Relaxed point defects in InGeSe3 (R-3)

Each is one defect in a periodic cell, named by the atoms that it adds and removes. Nearby atoms may have rearranged, and its site needn't be the most stable one. Unless it was free, the lattice is the bulk crystal's, which may come from another functional.

One interstitial Se atom (Ge10In10Se31, charge +4), relaxed in r2SCAN+rVV10:
51
Lattice="0 -7.6216 -6.7636 9.9007 -5.7162 0 -3.3002 -9.5269 6.7636" pbc="T T T"
Ge -0.047 -7.628 -5.565
Se 5.423 -9.608 -5.068
Se 8.863 -15.381 -4.955
Se 5.68 -13.311 -5.014
Se 2.198 -11.357 -5.036
Se 8.687 -11.355 -5.014
Se 2.298 -7.633 -5.036
Se 3.303 -9.558 -3.412
Se 1.292 -13.364 -1.875
Se 7.637 -9.386 -1.889
Se 7.611 -17.152 -1.825
Se 7.841 -13.414 -1.801
Se 4.314 -11.429 -1.783
Se 1.189 -9.451 -1.761
Se 0.943 -5.741 -1.78
Se 4.42 -15.131 -1.741
Se 4.407 -7.691 -1.744
Ge 0.006 -11.492 -1.262
Ge 6.667 -11.428 -1.262
Ge 3.283 -17.15 -1.185
Ge 3.217 -5.664 -1.205
In 0.061 -15.121 -0.214
In -0.14 -3.754 -0.208
In 6.627 -15.256 -0.052
In 6.582 -19.041 -0.007
In 6.721 -7.667 0.123
In 3.253 -13.468 0.164
In 3.285 -9.527 0.187
In -0.057 -7.48 0.165
Ge 0.033 -11.429 1.129
Ge 6.579 -11.419 1.137
Ge 3.31 -17.091 1.207
Ge 3.403 -5.762 1.197
Se -1.108 -13.446 1.683
Se 5.606 -17.14 1.776
Se 2.022 -15.22 1.826
Se 5.504 -13.425 1.764
Se 2.306 -11.473 1.801
Se -1.144 -9.466 1.758
Se 5.466 -9.443 1.802
Se 2.143 -7.659 1.835
Se -1.02 -5.558 1.763
Se 4.33 -15.384 4.939
Se 1.167 -13.294 4.905
Se -2.152 -11.517 4.899
Se 4.453 -11.493 4.948
Se 1.011 -9.481 4.902
Se -2.189 -7.534 4.946
Ge 6.63 -15.255 5.564
In 0.019 -11.409 6.525
In 3.375 -13.471 6.568

One interstitial Se atom (Ge10In10Se31, charge -2), loosely relaxed in r2SCAN+rVV10:
51
Lattice="0 -7.6216 -6.7636 9.9007 -5.7162 0 -3.3002 -9.5269 6.7636" pbc="T T T"
Ge -0.093 -7.68 -5.775
Se 5.6 -13.411 -5.174
Se 8.653 -11.462 -5.061
Se 2.156 -11.387 -5.115
Se 5.412 -9.662 -5.057
Se 2.189 -7.663 -5.104
Se 0.066 -9.881 -3.098
Se 4.54 -7.61 -2.157
Se 7.771 -9.636 -1.963
Se 0.976 -5.787 -1.866
Se 4.331 -11.488 -1.765
Se 4.443 -15.179 -1.744
Se 7.828 -13.532 -1.74
Se 1.153 -13.397 -1.703
Se 7.468 -17.332 -1.575
Ge 0.013 -11.345 -1.298
Ge 3.271 -5.852 -1.306
Ge 3.287 -17.157 -1.183
Ge 6.597 -11.55 -1.213
Se 1.908 -9.407 -1.05
In 6.551 -7.585 -0.501
In -0.024 -3.89 -0.123
In 6.603 -15.304 0.017
In -0.034 -15.216 -0.02
In 3.327 -13.276 0
In 0.124 -7.734 0.049
In 6.537 -19.133 0.089
In 3.379 -9.508 1.004
Ge -0.007 -11.436 1.129
Ge 3.3 -5.765 1.086
Ge 3.26 -17.188 1.184
Ge 6.676 -11.465 1.161
Se 8.454 -7.718 1.378
Se 2.128 -15.187 1.728
Se -0.933 -5.763 1.74
Se 5.526 -17.198 1.838
Se -1.155 -13.443 1.768
Se 5.496 -13.426 1.79
Se -1.182 -9.507 1.843
Se 5.777 -9.425 1.956
Se 2.19 -11.684 2.058
Se 2.085 -7.449 2.186
Se 4.338 -15.093 4.692
Se 1.036 -13.305 4.933
Se -2.171 -11.533 4.862
Se 4.391 -11.521 4.946
Se -2.158 -7.519 4.942
Se 0.984 -9.524 4.986
Ge 6.587 -15.236 5.386
In 3.213 -13.38 6.623
In -0.044 -11.468 6.684

One interstitial Se atom (Ge10In10Se31, charge -4), loosely relaxed in r2SCAN+rVV10:
51
Lattice="0 -7.6216 -6.7636 9.9007 -5.7162 0 -3.3002 -9.5269 6.7636" pbc="T T T"
Ge -0.048 -7.519 -5.795
Se 8.457 -14.968 -5.219
Se 5.578 -13.383 -5.183
Se 2.205 -7.676 -5.074
Se 8.679 -11.335 -4.997
Se 2.36 -11.241 -5.002
Se 5.304 -9.611 -5.029
Se -0.502 -11.278 -3.49
Se 7.566 -9.551 -2.13
Se 1.036 -5.85 -2.108
Se 7.651 -13.56 -1.855
Se 4.471 -7.701 -1.861
Se 4.499 -15.147 -1.602
Se 4.299 -11.494 -1.636
Se 1.5 -9.49 -1.557
Se 1.331 -13.596 -1.549
Se 7.345 -17.188 -1.276
Ge 0.069 -11.519 -1.32
Ge 3.221 -5.754 -1.31
Ge 6.626 -11.5 -1.246
Ge 3.335 -17.105 -1.032
In 6.712 -7.547 -0.434
In 0.018 -7.69 -0.296
In -0.047 -3.861 -0.07
In -0.019 -15.272 0.066
In 3.335 -13.369 0.191
In 3.456 -9.491 0.23
In 6.543 -19.006 0.314
In 6.648 -15.267 0.313
Ge 0.039 -11.482 1.112
Ge 6.79 -11.464 1.137
Ge 3.29 -5.646 1.07
Ge 3.275 -17.185 1.345
Se -0.898 -6.239 1.728
Se -0.954 -9.487 1.821
Se 5.703 -9.452 1.766
Se 2.259 -7.603 1.849
Se 2.092 -15.232 1.924
Se -1.048 -13.456 1.885
Se 5.529 -13.363 1.855
Se 2.303 -11.439 1.893
Se 5.49 -17.102 2.121
Se -2.138 -11.317 4.73
Se 4.348 -14.987 4.766
Se 1.096 -13.301 4.853
Se 1.051 -9.537 5.048
Se -2.131 -7.329 5.026
Se 4.38 -11.476 5.051
Ge 6.643 -15.078 5.373
In -0.108 -11.481 6.58
In 3.184 -13.295 6.722

One interstitial Se atom (Ge10In10Se31, charge +1, atomic moments summing to 0.7 μB), loosely relaxed in r2SCAN+rVV10:
51
Lattice="0 -7.6216 -6.7636 9.9007 -5.7162 0 -3.3002 -9.5269 6.7636" pbc="T T T"
Ge 0.068 -7.578 -5.476
Se 8.853 -15.323 -4.924
Se 5.615 -13.286 -4.927
Se 8.748 -11.341 -4.941
Se 3.011 -9.858 -4.911
Se 5.839 -9.574 -4.803
Se 2.287 -7.144 -4.762
Se 1.744 -11.896 -4.711
Se 7.612 -17.15 -1.797
Se 4.436 -15.15 -1.806
Se 7.786 -13.372 -1.825
Se 4.292 -11.456 -1.808
Se 1.14 -9.434 -1.792
Se 7.695 -9.422 -1.76
Se 1.146 -13.403 -1.739
Se 4.487 -7.678 -1.749
Se 1.002 -5.69 -1.742
Ge 3.357 -17.155 -1.182
Ge -0.01 -11.408 -1.171
Ge 6.578 -11.435 -1.202
Ge 3.289 -5.734 -1.145
In 6.633 -15.198 -0.076
In 3.358 -20.916 0.03
In 6.634 -19.027 0.04
In 0.007 -15.157 -0.001
In 3.307 -13.353 0.015
In 3.317 -9.566 -0.049
In -0.002 -7.621 0.007
In -0.12 -3.836 -0.03
In 6.623 -7.612 0.097
Ge 3.395 -17.077 1.193
Ge 0.023 -11.364 1.199
Ge 6.548 -11.444 1.173
Ge 3.345 -5.846 1.235
Se 5.695 -17.052 1.732
Se 2.18 -7.818 1.747
Se 2.173 -15.161 1.795
Se 5.443 -13.433 1.763
Se -1.103 -13.343 1.811
Se 2.321 -11.433 1.768
Se 5.433 -9.457 1.795
Se -1.15 -9.399 1.784
Se -1.076 -5.747 1.775
Se 1.284 -13.392 4.889
Se -2.312 -11.539 4.878
Se 1.057 -9.39 4.899
Se 4.492 -11.507 4.967
Se -2.154 -7.534 4.998
Se 4.341 -15.251 5.081
Ge 6.632 -15.214 5.668
In 0.007 -11.454 6.046

One interstitial Se atom (Ge10In10Se31, charge +3, atomic moments summing to 0.7 μB), relaxed in r2SCAN+rVV10:
51
Lattice="0 -7.6216 -6.7636 9.9007 -5.7162 0 -3.3002 -9.5269 6.7636" pbc="T T T"
Ge -0.04 -7.646 -5.567
Se 2.037 -11.414 -5.173
Se 8.848 -15.388 -4.967
Se 5.611 -13.26 -4.965
Se 8.706 -11.365 -5.006
Se 5.418 -9.607 -5.033
Se 2.307 -7.655 -5.028
Se 3.312 -9.537 -3.403
Se 1.289 -13.372 -1.877
Se 7.667 -9.377 -1.86
Se 7.615 -17.149 -1.828
Se 7.812 -13.404 -1.808
Se 4.309 -11.397 -1.786
Se 1.197 -9.448 -1.788
Se 1.001 -5.796 -1.846
Se 4.411 -15.136 -1.738
Se 4.567 -7.634 -1.637
Ge 0.016 -11.484 -1.273
Ge 6.661 -11.402 -1.253
Ge 3.278 -17.155 -1.169
Ge 3.273 -5.684 -1.209
In 0.059 -15.133 -0.202
In -0.079 -3.811 -0.231
In 6.623 -15.254 -0.054
In 6.586 -19.045 -0.005
In -0.048 -7.479 0.12
In 3.25 -13.454 0.155
In 3.327 -9.492 0.157
In 6.688 -7.62 0.17
Ge 0.037 -11.426 1.114
Ge 6.566 -11.417 1.143
Ge 3.299 -17.096 1.219
Ge 3.337 -5.741 1.168
Se -1.101 -13.442 1.683
Se -1.136 -9.46 1.737
Se 5.6 -17.148 1.776
Se 2.023 -15.212 1.829
Se 5.493 -13.432 1.753
Se 2.309 -11.457 1.781
Se 2.133 -7.674 1.81
Se -1.046 -5.599 1.758
Se 5.457 -9.457 1.851
Se 1.178 -13.279 4.913
Se -2.148 -11.503 4.856
Se 1.006 -9.499 4.928
Se 4.351 -15.354 4.952
Se 4.446 -11.5 4.97
Se -2.182 -7.528 4.956
Ge 6.642 -15.258 5.564
In 3.361 -13.474 6.603
In -0.022 -11.455 6.558

One interstitial Se atom (Ge10In10Se31, charge -1, atomic moments summing to 0.7 μB), loosely relaxed in r2SCAN+rVV10:
51
Lattice="0 -7.6216 -6.7636 9.9007 -5.7162 0 -3.3002 -9.5269 6.7636" pbc="T T T"
Ge -0.05 -7.645 -5.762
Se 5.614 -13.417 -5.16
Se 2.207 -11.431 -5.109
Se 8.666 -11.448 -5.051
Se 5.422 -9.685 -5.056
Se 2.219 -7.669 -5.082
Se 0.166 -9.856 -3.086
Se 4.549 -7.634 -2.116
Se 7.75 -9.597 -1.886
Se 0.968 -5.748 -1.854
Se 1.162 -13.415 -1.77
Se 4.437 -15.166 -1.741
Se 7.783 -13.491 -1.71
Se 7.417 -17.303 -1.638
Se 4.296 -11.38 -1.595
Ge -0.081 -11.426 -1.352
Ge 3.279 -5.84 -1.331
Ge 3.275 -17.157 -1.191
Ge 6.601 -11.517 -1.133
Se 1.724 -9.246 -1.127
In 6.515 -7.604 -0.389
In -0.029 -15.234 -0.052
In 0.034 -3.856 -0.118
In 6.581 -15.291 0.042
In 3.296 -13.345 0.015
In 6.529 -19.132 0.063
In 0.048 -7.648 0.127
In 3.443 -9.663 0.743
Ge -0.013 -11.417 1.077
Ge 3.318 -5.808 1.054
Ge 3.257 -17.208 1.178
Ge 6.69 -11.471 1.239
Se 8.555 -7.713 1.419
Se 2.114 -15.216 1.735
Se -1.148 -13.431 1.716
Se 5.528 -17.205 1.818
Se 5.483 -13.429 1.823
Se -1.195 -9.512 1.834
Se -0.915 -5.713 1.804
Se 5.725 -9.429 1.947
Se 2.182 -11.667 1.986
Se 2.171 -7.58 2.076
Se 4.328 -15.161 4.75
Se 1.06 -13.302 4.919
Se -2.147 -11.518 4.863
Se 4.388 -11.517 4.936
Se -2.167 -7.517 4.936
Se 0.982 -9.535 4.967
Ge 6.593 -15.24 5.399
In 3.233 -13.388 6.621
In -0.022 -11.477 6.686

In in place of one Ge atom (Ge9In11Se30, charge +1), loosely relaxed in r2SCAN+rVV10:
50
Lattice="0 -7.6216 -6.7636 9.9007 -5.7162 0 -3.3002 -9.5269 6.7636" pbc="T T T"
Se 8.685 -15.504 -5
Se 5.603 -13.305 -5
Se 2.133 -11.355 -5.02
Se 8.619 -11.167 -4.974
Se 5.485 -9.553 -4.957
In 0.005 -7.592 -5.033
Se 2.512 -7.637 -5.006
Se 7.581 -17.181 -1.819
Se 4.428 -15.164 -1.838
Se 1.15 -13.428 -1.824
Se 7.777 -13.379 -1.841
Se 4.304 -11.421 -1.822
Se 1.116 -9.46 -1.817
Se 7.743 -9.421 -1.754
Se 4.506 -7.684 -1.775
Se 1.015 -5.724 -1.785
Ge 3.293 -17.144 -1.209
Ge -0.024 -11.46 -1.233
Ge 6.597 -11.421 -1.212
Ge 3.316 -5.722 -1.203
In 6.6 -15.218 -0.095
In 3.318 -13.323 -0.055
In 3.271 -20.883 0.016
In 0.075 -19.056 0.017
In 3.279 -9.537 -0.045
In -0.003 -7.66 -0.005
In -0.043 -3.9 0.032
In 6.555 -18.969 0.06
In 0.102 -15.229 0.054
In 6.538 -7.711 0.12
Ge -0.006 -11.439 1.143
Ge 3.318 -17.104 1.17
Ge 6.595 -11.454 1.167
Ge 3.303 -5.716 1.172
Se 5.463 -13.435 1.724
Se 2.283 -11.438 1.733
Se -1.175 -9.478 1.745
Se 5.605 -17.042 1.764
Se 2.221 -15.11 1.797
Se -1.16 -13.42 1.755
Se 5.361 -9.536 1.809
Se 2.168 -7.71 1.756
Se -1.02 -5.807 1.794
Se 1.145 -13.252 4.964
Se -2.143 -11.509 5.011
Se 4.462 -11.505 4.973
Se 0.994 -9.527 4.974
Se 4.318 -15.256 5.075
Se -2.164 -7.558 5.079
Ge 6.603 -15.26 5.252

In in place of one Ge atom (Ge9In11Se30, charge -1), loosely relaxed in r2SCAN+rVV10:
50
Lattice="0 -7.6216 -6.7636 9.9007 -5.7162 0 -3.3002 -9.5269 6.7636" pbc="T T T"
In 3.28 -9.514 -6.742
In 0.018 -7.606 -5.099
Se 5.474 -9.587 -5.013
Se 8.665 -15.532 -4.897
Se 5.586 -13.324 -4.935
Se 2.133 -11.38 -4.941
Se 8.612 -11.152 -4.893
Se 2.556 -7.623 -4.916
Se 7.59 -17.178 -1.751
Se 4.437 -15.161 -1.806
Se 1.157 -13.41 -1.782
Se 7.759 -13.396 -1.792
Se 4.299 -11.434 -1.784
Se 1.125 -9.456 -1.767
Se 7.719 -9.429 -1.748
Se 4.49 -7.685 -1.73
Se 1.011 -5.724 -1.742
Ge 3.293 -17.151 -1.208
Ge -0.015 -11.452 -1.178
Ge 6.594 -11.421 -1.185
Ge 3.311 -5.715 -1.153
In 3.332 -20.96 0.007
In -0.013 -15.264 0.011
In 6.592 -15.245 -0.035
In 3.313 -13.345 -0.008
In 3.304 -9.526 -0.009
In -0.004 -7.64 0.021
In -0.003 -3.782 0.021
In 6.589 -19.08 0.052
In 6.625 -7.607 0.089
Ge 3.313 -17.126 1.166
Ge -0.003 -11.436 1.196
Ge 6.605 -11.438 1.19
Ge 3.305 -5.716 1.22
Se 5.605 -17.086 1.767
Se 2.191 -15.133 1.768
Se -1.125 -13.419 1.804
Se 5.473 -13.424 1.763
Se 2.294 -11.431 1.766
Se -1.17 -9.467 1.788
Se 5.395 -9.501 1.801
Se 2.164 -7.715 1.784
Se -1.002 -5.768 1.773
Se 1.145 -13.251 5.024
Se -2.152 -11.486 5.035
Se 4.467 -11.49 4.96
Se 1.005 -9.526 4.962
Se 4.323 -15.259 5.062
Se -2.179 -7.565 5.053
Ge 6.594 -15.253 5.854

In in place of one Ge atom (Ge9In11Se30, charge -2, atomic moments summing to 0.7 μB), loosely relaxed in r2SCAN+rVV10:
50
Lattice="0 -7.6216 -6.7636 9.9007 -5.7162 0 -3.3002 -9.5269 6.7636" pbc="T T T"
Se 5.458 -9.617 -5.124
Se 8.645 -15.504 -5.001
Se 5.577 -13.333 -5.005
Se 2.145 -11.384 -4.989
Se 8.616 -11.17 -5.035
Se 2.543 -7.617 -5.044
In 0.03 -7.592 -4.197
Se 4.433 -15.154 -1.863
Se 7.746 -13.413 -1.851
Se 7.589 -17.169 -1.809
Se 1.149 -13.395 -1.832
Se 4.302 -11.453 -1.848
Se 1.14 -9.451 -1.844
Se 7.72 -9.441 -1.845
Se 4.49 -7.686 -1.824
Se 1.001 -5.716 -1.822
Ge 3.288 -17.155 -1.297
Ge 6.596 -11.415 -1.259
Ge -0.022 -11.439 -1.228
Ge 3.31 -5.731 -1.219
In 6.573 -15.257 -0.056
In -0.037 -15.249 -0.061
In 3.307 -13.346 -0.051
In 6.6 -19.101 -0.038
In 3.326 -9.526 -0.05
In -0.007 -7.636 -0.007
In 6.636 -7.578 -0.021
In 0.003 -3.734 -0.03
Ge 3.302 -17.155 1.077
Ge 6.613 -11.435 1.118
Ge -0.003 -11.43 1.153
Ge 3.299 -5.717 1.159
Se 5.589 -17.108 1.701
Se 2.194 -15.154 1.697
Se 5.464 -13.403 1.731
Se 2.285 -11.446 1.739
Se 5.43 -9.48 1.718
Se 2.162 -7.709 1.741
Se -0.999 -5.751 1.719
Se -1.133 -13.403 1.755
Se -1.18 -9.467 1.754
Se 4.469 -11.478 4.859
Se 1.006 -9.515 4.877
Se 1.139 -13.267 4.952
Se 4.406 -15.267 5.075
Se -2.197 -11.429 5.067
Se -2.196 -7.609 5.08
Ge 6.605 -15.241 6.297
In 3.337 -13.37 6.658
In -0.045 -11.426 6.688

In in place of one Se atom (Ge10In11Se29, charge +1), loosely relaxed in r2SCAN+rVV10:
50
Lattice="0 -7.6216 -6.7636 9.9007 -5.7162 0 -3.3002 -9.5269 6.7636" pbc="T T T"
Se 2.211 -11.291 -5.059
Se 5.401 -9.614 -5.103
Se 5.593 -13.319 -5.004
Se 8.509 -11.253 -5.028
Se 8.75 -15.365 -4.902
Ge 0.115 -7.496 -4.898
In 3.035 -7.933 -4.269
Se 1.254 -13.27 -1.969
Se 7.55 -17.168 -1.817
Se 4.39 -15.133 -1.826
Se 7.761 -13.396 -1.813
Se 4.313 -11.405 -1.813
Se 1.129 -9.419 -1.758
Se 7.709 -9.415 -1.775
Se 4.476 -7.682 -1.772
Se 0.99 -5.672 -1.783
Ge 3.281 -17.154 -1.28
Ge -0.053 -11.415 -1.266
Ge 6.606 -11.418 -1.21
Ge 3.272 -5.722 -1.187
In 0.089 -15.017 -0.364
In 6.588 -15.246 -0.072
In 6.517 -19.072 0.015
In 3.349 -13.297 -0.03
In 3.294 -9.547 -0.004
In -0.041 -7.594 0.01
In -0.036 -3.748 0.034
In 6.713 -7.648 0.137
Ge 3.283 -17.161 1.096
Ge -0.023 -11.462 1.116
Ge 6.584 -11.434 1.168
Ge 3.322 -5.713 1.185
Se 5.552 -17.098 1.737
Se 1.983 -15.246 1.676
Se -1.13 -13.511 1.664
Se 5.457 -13.442 1.746
Se 2.263 -11.467 1.735
Se 2.137 -7.691 1.747
Se -1.192 -9.51 1.76
Se 5.398 -9.476 1.777
Se -1.02 -5.726 1.781
Se 1.252 -13.399 4.812
Se 4.438 -11.49 4.865
Se 0.973 -9.533 4.899
Se 4.516 -15.359 5.117
Se -2.151 -11.444 5.103
Se -2.228 -7.59 5.068
Ge 6.709 -15.243 6.137
In 0.144 -11.646 6.453
In 3.368 -13.453 6.608

In in place of one Se atom (Ge10In11Se29, charge +3), loosely relaxed in r2SCAN+rVV10:
50
Lattice="0 -7.6216 -6.7636 9.9007 -5.7162 0 -3.3002 -9.5269 6.7636" pbc="T T T"
Ge 0.341 -7.601 -5.352
Se 2.203 -11.299 -5.139
Se 5.66 -13.274 -4.978
Se 5.065 -9.476 -4.998
Se 8.832 -11.407 -4.93
Se 9.04 -15.344 -4.84
In 2.972 -7.741 -4.187
Se 1.237 -13.214 -2.009
Se 4.345 -7.712 -1.863
Se 7.505 -17.131 -1.8
Se 4.352 -15.159 -1.76
Se 7.738 -13.388 -1.778
Se 4.324 -11.32 -1.845
Se 1.004 -5.707 -1.823
Se 1.106 -9.394 -1.741
Se 7.702 -9.384 -1.729
Ge -0.087 -11.377 -1.268
Ge 3.193 -17.138 -1.158
Ge 6.599 -11.405 -1.183
Ge 3.279 -5.715 -1.207
In 0.032 -14.974 -0.49
In 3.353 -13.169 -0.154
In 6.757 -3.996 -0.071
In 6.521 -19.009 0.045
In 6.551 -15.226 -0.002
In 3.256 -9.517 0.033
In -0.067 -7.606 0.043
In -0.005 -3.842 -0.043
In 6.892 -7.679 0.306
Ge -0.028 -11.441 1.113
Ge 3.143 -17.127 1.222
Ge 6.559 -11.432 1.194
Ge 3.362 -5.71 1.163
Se -1.157 -13.483 1.632
Se 1.635 -15.333 1.749
Se 2.265 -11.496 1.726
Se 5.437 -17.129 1.817
Se 5.366 -13.42 1.756
Se -1.214 -9.507 1.789
Se 5.414 -9.431 1.806
Se 2.156 -7.659 1.771
Se -1.035 -5.705 1.79
Se 1.348 -13.461 4.797
Se -2.14 -11.555 4.902
Se 0.941 -9.534 4.857
Se -2.276 -7.509 4.921
Se 4.374 -11.514 5.043
Se 4.502 -15.406 5.123
Ge 6.805 -15.282 5.746
In 0.139 -11.707 6.301

In in place of one Se atom (Ge10In11Se29, charge -1), relaxed in r2SCAN+rVV10:
50
Lattice="0 -7.6216 -6.7636 9.9007 -5.7162 0 -3.3002 -9.5269 6.7636" pbc="T T T"
Se 8.551 -11.3 -5.074
Ge 0.193 -7.494 -5.139
Se 8.773 -15.32 -4.955
Se 5.501 -9.615 -5.016
Se 5.574 -13.266 -4.919
Se 2.073 -11.336 -4.935
In 2.944 -8.105 -4.193
Se 1.178 -13.391 -1.915
Se 7.591 -17.167 -1.815
Se 4.489 -15.13 -1.818
Se 7.787 -13.381 -1.79
Se 4.296 -11.391 -1.797
Se 7.704 -9.415 -1.757
Se 1.01 -5.705 -1.759
Se 1.121 -9.45 -1.733
Se 4.544 -7.601 -1.637
Ge 3.348 -17.16 -1.326
Ge -0.024 -11.476 -1.232
Ge 6.595 -11.407 -1.204
Ge 3.294 -5.622 -1.126
In 0.051 -15.376 -0.365
In 6.62 -15.254 -0.059
In 3.292 -13.356 -0.077
In 6.559 -19.105 0
In 3.314 -9.513 0.015
In 0.007 -3.725 -0.014
In -0.013 -7.592 0.05
In 6.667 -7.569 0.16
Ge 3.291 -17.196 1.063
Ge -0.015 -11.541 1.141
Ge 6.569 -11.45 1.17
Ge 3.303 -5.634 1.243
Se 1.982 -15.283 1.633
Se 5.575 -17.108 1.706
Se -1.129 -13.584 1.665
Se 5.443 -13.464 1.73
Se 2.291 -11.515 1.711
Se 2.168 -7.674 1.742
Se -1.165 -9.554 1.77
Se 5.418 -9.483 1.81
Se -1.041 -5.723 1.779
Se 1.197 -9.465 4.536
Se 1.078 -13.172 4.95
Se -2.34 -11.465 4.87
Se 4.52 -11.499 4.856
Se -2.221 -7.599 4.96
Se 4.331 -15.265 5.084
Ge 6.594 -15.254 5.915
In -0.135 -11.101 6.517
In 3.246 -13.326 6.637

In in place of one Se atom (Ge10In11Se29, charge -3), loosely relaxed in r2SCAN+rVV10:
50
Lattice="0 -7.6216 -6.7636 9.9007 -5.7162 0 -3.3002 -9.5269 6.7636" pbc="T T T"
Ge 0.289 -7.529 -5.307
Se 8.652 -11.348 -5.077
Se 8.813 -15.309 -5.021
Se 5.569 -9.579 -4.975
Se 5.577 -13.274 -4.916
Se 2.053 -11.455 -4.894
In 2.964 -7.904 -4.396
Se 7.633 -17.143 -1.801
Se 4.463 -15.157 -1.825
Se 1.072 -13.492 -1.764
Se 7.782 -13.391 -1.817
Se 4.284 -11.441 -1.795
Se 1.151 -9.482 -1.757
Se 7.697 -9.445 -1.773
Se 1.038 -5.738 -1.778
Se 4.54 -7.665 -1.635
Ge 3.265 -17.161 -1.296
Ge 0.001 -11.485 -1.151
Ge 6.584 -11.433 -1.207
Ge 3.317 -5.681 -1.106
In 6.597 -15.248 -0.051
In 3.223 -13.426 -0.064
In 0.034 -3.715 -0.068
In 6.645 -19.131 -0.014
In -0.151 -15.515 -0.008
In 3.328 -9.568 0.016
In 0.017 -7.599 0.014
In 6.667 -7.565 0.151
Ge 3.329 -17.138 1.096
Ge 6.62 -11.464 1.167
Ge -0.023 -11.438 1.229
Ge 3.291 -5.707 1.268
Se 5.645 -17.154 1.651
Se 5.444 -13.426 1.726
Se 2.307 -11.497 1.728
Se -1.16 -9.405 1.748
Se -0.988 -5.674 1.735
Se -1.143 -13.391 1.831
Se 5.461 -9.499 1.807
Se 2.194 -7.76 1.752
Se 2.379 -15.144 1.87
Se 1.124 -9.531 4.59
Se -2.411 -11.476 4.758
Se -2.309 -7.541 4.843
Se 4.506 -11.473 4.905
Se 1.089 -13.239 4.965
Se 4.278 -15.254 5.095
Ge 6.583 -15.217 5.773
In -0.201 -11.232 6.539
In 3.277 -13.263 6.68

In in place of one Se atom (Ge10In11Se29, charge +2, atomic moments summing to 0.7 μB), loosely relaxed in r2SCAN+rVV10:
50
Lattice="0 -7.6216 -6.7636 9.9007 -5.7162 0 -3.3002 -9.5269 6.7636" pbc="T T T"
Ge 0.196 -7.551 -5.218
Se 2.202 -11.274 -5.105
Se 5.303 -9.578 -5.062
Se 5.614 -13.314 -4.979
Se 8.674 -11.313 -4.975
Se 8.864 -15.342 -4.883
In 3.01 -7.877 -4.202
Se 1.245 -13.237 -1.983
Se 7.53 -17.138 -1.821
Se 4.361 -15.134 -1.799
Se 7.748 -13.383 -1.794
Se 4.303 -11.372 -1.811
Se 1.117 -9.397 -1.751
Se 7.704 -9.406 -1.755
Se 4.434 -7.694 -1.78
Se 0.995 -5.697 -1.805
Ge -0.071 -11.387 -1.271
Ge 3.243 -17.145 -1.241
Ge 6.589 -11.411 -1.188
Ge 3.273 -5.715 -1.191
In 0.06 -14.998 -0.426
In 3.334 -13.25 -0.059
In 6.525 -19.037 0.008
In 6.564 -15.229 -0.047
In 3.274 -9.532 0.024
In -0.058 -7.6 0.032
In -0.03 -3.79 -0.011
In 6.764 -7.653 0.188
Ge 3.234 -17.148 1.137
Ge -0.034 -11.447 1.109
Ge 6.565 -11.431 1.189
Ge 3.334 -5.705 1.181
Se -1.143 -13.503 1.635
Se 1.844 -15.292 1.696
Se 2.251 -11.474 1.738
Se 5.51 -17.113 1.759
Se 5.416 -13.436 1.76
Se -1.215 -9.508 1.773
Se 5.407 -9.449 1.8
Se 2.139 -7.669 1.766
Se -1.031 -5.713 1.783
Se 1.291 -13.424 4.81
Se 4.405 -11.501 4.939
Se 0.948 -9.539 4.885
Se -2.154 -11.503 4.981
Se -2.249 -7.541 4.967
Se 4.466 -15.349 5.107
Ge 6.732 -15.257 5.869
In 0.132 -11.676 6.383
In 3.385 -13.447 6.698

In in place of one Se atom (Ge10In11Se29, charge -2, atomic moments summing to 0.7 μB), relaxed in r2SCAN+rVV10:
50
Lattice="0 -7.6216 -6.7636 9.9007 -5.7162 0 -3.3002 -9.5269 6.7636" pbc="T T T"
Ge 0.215 -7.52 -5.223
Se 8.599 -11.323 -5.067
Se 8.776 -15.323 -4.99
Se 5.525 -9.591 -5.009
Se 5.576 -13.265 -4.925
Se 2.078 -11.357 -4.941
In 2.938 -7.983 -4.308
Se 7.618 -17.157 -1.795
Se 4.499 -15.146 -1.814
Se 1.108 -13.473 -1.802
Se 7.788 -13.388 -1.805
Se 4.287 -11.422 -1.787
Se 7.7 -9.436 -1.769
Se 1.026 -5.726 -1.771
Se 1.142 -9.481 -1.737
Se 4.537 -7.641 -1.632
Ge 3.332 -17.16 -1.303
Ge -0.007 -11.498 -1.173
Ge 6.589 -11.428 -1.205
Ge 3.308 -5.656 -1.12
In -0.078 -15.517 -0.115
In 3.253 -13.401 -0.061
In 6.616 -19.123 -0.007
In 6.62 -15.251 -0.041
In 3.318 -9.544 0.027
In 0.005 -7.604 0.025
In 0.017 -3.718 -0.046
In 6.658 -7.571 0.149
Ge 3.328 -17.163 1.086
Ge -0.018 -11.492 1.205
Ge 6.595 -11.457 1.17
Ge 3.297 -5.655 1.252
Se 5.625 -17.137 1.689
Se 5.448 -13.444 1.733
Se 2.305 -11.504 1.728
Se -1.01 -5.696 1.748
Se 2.202 -15.21 1.768
Se -1.136 -13.49 1.771
Se -1.152 -9.469 1.768
Se 5.44 -9.493 1.813
Se 2.178 -7.698 1.752
Se 1.187 -9.493 4.57
Se -2.345 -11.455 4.838
Se 1.105 -13.223 4.939
Se 4.527 -11.49 4.889
Se -2.268 -7.565 4.896
Se 4.302 -15.271 5.084
Ge 6.583 -15.219 5.841
In -0.109 -11.18 6.487
In 3.271 -13.298 6.661
